Relaxed structures: P63/mmc NbSe2(0001) on Pnnm CrB4(001)

9 cells of NbSe2(0001) on 4 of CrB4(001), with [2-1-10] along [210]; the film is strained by +4.8% and +4.5% in the plane and −2.5% along its normal. The learned potential PET-MAD placed the film on the substrate, for up to three pairs of terminations. DFT then relaxed up to 6 Å on each side of the interface, with the rest of the substrate held and the rest of the film rigid, and the same atoms of each slab alone.

The interface (112 B, 28 Cr, 18 Nb and 36 Se atoms), relaxed in r2SCAN+rVV10:
194
Lattice="9.4122 5.4516 0 -9.4122 5.4516 0 0 0 33.6" pbc="T T F"
Cr 0.002 0 6.946
B -0.994 1.749 6.924
B -3.705 3.704 6.921
B 1.001 3.704 6.921
B 5.707 3.704 6.921
Cr -4.705 5.452 6.946
Cr 0.002 5.452 6.946
Cr 4.708 5.452 6.946
B -5.7 7.2 6.924
B -0.994 7.2 6.924
B 3.712 7.2 6.924
B 1.001 9.155 6.921
B 0.652 2.087 6.999
B -5.357 3.367 7.001
B -0.65 3.367 7.001
B 4.056 3.367 7.001
B -4.054 7.538 6.999
B 0.652 7.538 6.999
B 5.358 7.538 6.999
B -0.65 8.819 7.001
B 1.283 0.981 8.199
B -5.988 4.471 8.2
B -1.282 4.471 8.2
B 3.424 4.471 8.2
B -7.791 4.74 8.171
B -3.085 4.74 8.171
B 1.622 4.74 8.171
B 6.328 4.74 8.171
B -6.33 6.162 8.165
B -1.624 6.162 8.165
B 3.082 6.162 8.165
B 7.789 6.162 8.165
B -3.423 6.433 8.199
B 1.283 6.433 8.199
B 5.989 6.433 8.199
B -1.282 9.923 8.2
Cr -2.351 2.726 8.253
Cr 2.355 2.726 8.253
Cr -2.351 8.177 8.253
Cr 2.355 8.177 8.253
B -1.078 1.735 9.645
B 0.756 2.022 9.645
B -5.462 3.431 9.645
B -0.756 3.431 9.645
B 3.95 3.431 9.645
B -3.627 3.717 9.645
B 1.079 3.717 9.645
B 5.785 3.717 9.645
B -5.784 7.187 9.645
B -1.078 7.187 9.645
B 3.628 7.187 9.645
B -3.95 7.473 9.645
B 0.756 7.473 9.645
B 5.462 7.473 9.645
B -0.756 8.882 9.645
B 1.079 9.169 9.645
Cr 0.001 0.001 9.659
Cr -4.705 5.452 9.659
Cr 0.001 5.452 9.659
Cr 4.708 5.452 9.659
B 1.292 0.982 11.052
Cr -2.353 2.726 11.052
Cr 2.353 2.726 11.052
B -5.998 4.47 11.052
B -1.292 4.47 11.052
B 3.414 4.47 11.052
B -7.827 4.734 11.052
B -3.121 4.734 11.052
B 1.585 4.734 11.052
B 6.291 4.734 11.052
B -6.291 6.169 11.052
B -1.585 6.169 11.052
B 3.121 6.169 11.052
B 7.827 6.169 11.052
B -3.414 6.434 11.052
B 1.292 6.434 11.052
B 5.998 6.434 11.052
Cr -2.353 8.177 11.052
Cr 2.353 8.177 11.052
B -1.292 9.921 11.052
B 0.749 2.02 12.439
B 1.058 3.724 12.446
B 0.762 7.452 12.448
B 1.04 9.155 12.442
B -1.083 1.732 12.499
B -5.449 3.432 12.453
B -0.776 3.442 12.469
B 3.938 3.459 12.469
B -3.622 3.726 12.504
B 5.776 3.706 12.486
Cr -4.698 5.45 12.468
Cr -0.007 5.454 12.455
Cr 4.715 5.45 12.464
Cr 9.406 5.453 12.454
B -5.74 7.205 12.453
B -1.078 7.192 12.483
B 3.646 7.178 12.47
B -3.914 7.442 12.502
B 5.477 7.464 12.472
B -0.792 8.906 12.491
B 1.315 0.971 13.827
Cr 2.356 2.73 13.845
B -7.794 4.754 13.835
B -6.307 6.153 13.847
Cr -2.36 2.731 13.921
B -6.001 4.48 13.852
B -1.308 4.485 13.921
B 3.421 4.471 13.916
B 1.62 4.768 13.897
B 1.301 6.433 13.877
B 6.007 6.414 13.925
Cr -2.36 8.172 13.928
Cr 2.357 8.177 13.854
B -3.137 4.737 14.021
B 6.314 4.743 13.951
B -1.625 6.15 13.953
B 3.106 6.157 13.954
B 7.834 6.171 14.016
B -3.448 6.432 14.004
B -1.279 9.925 13.979
B 0.69 2.096 15.006
B -5.407 3.371 15.063
B -0.622 3.378 15.072
B -5.717 7.22 15.087
B -0.96 7.215 15.149
B 0.703 7.539 15.099
B 5.305 7.498 15.094
B 1.035 9.156 15.076
B 1.03 3.703 15.154
B 5.62 3.687 15.153
Cr -9.28 5.471 15.153
Cr 0.032 5.463 15.185
Cr 4.732 5.454 15.207
B 3.866 3.429 15.301
Cr -4.868 5.433 15.26
B -0.665 8.861 15.311
B -0.969 1.77 15.38
B -3.724 3.657 15.376
B 3.583 7.205 15.364
B -3.994 7.484 15.401
Se -6.842 5.445 17.105
Se 2.739 3.659 17.299
Se 2.728 7.225 17.345
Se -0.732 1.714 17.49
Se -3.612 3.656 17.474
Se -0.604 5.451 17.478
Se 5.645 5.459 17.492
Se -3.67 7.301 17.476
Se -0.671 9.122 17.475
Nb 1.601 1.788 18.848
Nb 1.596 5.448 18.935
Nb -4.836 5.463 18.942
Nb 1.593 9.101 18.875
Nb -1.576 3.648 19.069
Nb 4.665 3.635 19.1
Nb 7.723 5.415 19.119
Nb -1.593 7.263 19.066
Nb 4.672 7.29 19.094
Se -0.475 1.8 20.542
Se 2.533 3.598 20.534
Se -6.875 5.455 20.489
Se 2.549 7.292 20.544
Se -3.704 3.711 20.586
Se -0.482 5.46 20.603
Se -3.716 7.212 20.595
Se -0.473 9.075 20.569
Se 5.671 5.462 20.69
Se -2.659 1.831 23.547
Se -5.796 3.648 23.547
Se 0.479 3.648 23.547
Se -8.933 5.465 23.547
Se -2.659 5.465 23.547
Se 3.616 5.465 23.547
Se -5.796 7.282 23.547
Se 0.479 7.282 23.547
Se -2.659 9.1 23.547
Nb 1.526 1.832 25.137
Nb -1.611 3.649 25.137
Nb 4.664 3.649 25.137
Nb -4.749 5.466 25.137
Nb 1.526 5.466 25.137
Nb 7.801 5.466 25.137
Nb -1.611 7.283 25.137
Nb 4.664 7.283 25.137
Nb 1.526 9.1 25.137
Se -2.656 1.829 26.746
Se -5.794 3.646 26.746
Se 0.481 3.646 26.746
Se -8.931 5.463 26.746
Se -2.656 5.463 26.746
Se 3.618 5.463 26.746
Se -5.794 7.28 26.746
Se 0.481 7.28 26.746
Se -2.656 9.098 26.746

The strained slab of P63/mmc NbSe2(0001) alone (18 Nb and 36 Se atoms), relaxed in r2SCAN+rVV10:
54
Lattice="9.4122 5.4516 0 -9.4122 5.4516 0 0 0 22.4" pbc="T T F"
Se -0.688 1.616 6.483
Se -3.825 3.435 6.483
Se 2.451 3.435 6.483
Se -6.963 5.253 6.484
Se -0.688 5.253 6.484
Se 5.586 5.252 6.481
Se -3.826 7.069 6.483
Se 2.45 7.069 6.484
Se -0.687 8.887 6.484
Nb 1.415 1.619 8.107
Nb -1.722 3.432 8.107
Nb 4.555 3.436 8.107
Nb 1.417 5.249 8.108
Nb -4.857 5.252 8.107
Nb 7.687 5.252 8.107
Nb -1.724 7.07 8.107
Nb 4.556 7.065 8.107
Nb 1.416 8.884 8.108
Se -0.685 1.615 9.71
Se -3.823 3.433 9.71
Se 2.453 3.433 9.71
Se -6.961 5.251 9.709
Se -0.686 5.251 9.709
Se 5.589 5.25 9.712
Se -3.824 7.068 9.71
Se 2.452 7.067 9.709
Se -0.685 8.886 9.709
Se 0.31 3.418 12.647
Se -2.827 5.235 12.647
Se 3.448 5.235 12.647
Se -5.965 7.052 12.647
Se 0.31 7.052 12.647
Se 6.585 7.052 12.647
Se -2.827 8.869 12.647
Se 3.448 8.869 12.647
Se 0.31 10.686 12.647
Nb 1.358 1.601 14.236
Nb -1.78 3.418 14.236
Nb 4.495 3.418 14.236
Nb -4.917 5.236 14.236
Nb 1.358 5.236 14.236
Nb 7.632 5.236 14.236
Nb -1.78 7.053 14.236
Nb 4.495 7.053 14.236
Nb 1.358 8.87 14.236
Se 0.312 3.416 15.846
Se -2.825 5.233 15.846
Se 3.45 5.233 15.846
Se -5.962 7.05 15.846
Se 0.312 7.05 15.846
Se 6.587 7.05 15.846
Se -2.825 8.867 15.846
Se 3.45 8.867 15.846
Se 0.312 10.684 15.846
